Relaxed crystal structures

Ag2PbTe3 (Imm2), relaxed in r2SCAN+rVV10:
{"group": "Imm2", "cell": {"a": 4.674, "b": 13.728, "c": 6.34}, "sites": [["Ag", "4d", 0, 0.3317, 0], ["Pb", "2a", 0, 0, 0.0293], ["Te", "2b", 0, 0.5, 0.2419], ["Te", "4d", 0, 0.176, 0.2754]]}

Li2GeTe3 (Imm2), relaxed in r2SCAN+rVV10:
{"group": "Imm2", "cell": {"a": 4.265, "b": 13.092, "c": 6.39}, "sites": [["Li", "4d", 0, 0.3342, 0], ["Ge", "2a", 0, 0, 0.0351], ["Te", "2b", 0, 0.5, 0.2743], ["Te", "4d", 0, 0.1642, 0.2456]]}

PbCu2Te3 (Imm2), relaxed in r2SCAN+rVV10:
{"group": "Imm2", "cell": {"a": 4.356, "b": 13.161, "c": 6.111}, "sites": [["Cu", "4d", 0, 0.3281, 0], ["Pb", "2a", 0, 0, 0.0229], ["Te", "2b", 0, 0.5, 0.196], ["Te", "4d", 0, 0.1869, 0.2844]]}

PbCu2Te3 (Imm2), relaxed in r2SCANh:
{"group": "Imm2", "cell": {"a": 4.346, "b": 13.225, "c": 6.188}, "sites": [["Cu", "4d", 0, 0.3281, 0], ["Pb", "2a", 0, 0, 0.0206], ["Te", "2b", 0, 0.5, 0.2001], ["Te", "4d", 0, 0.1847, 0.2775]]}
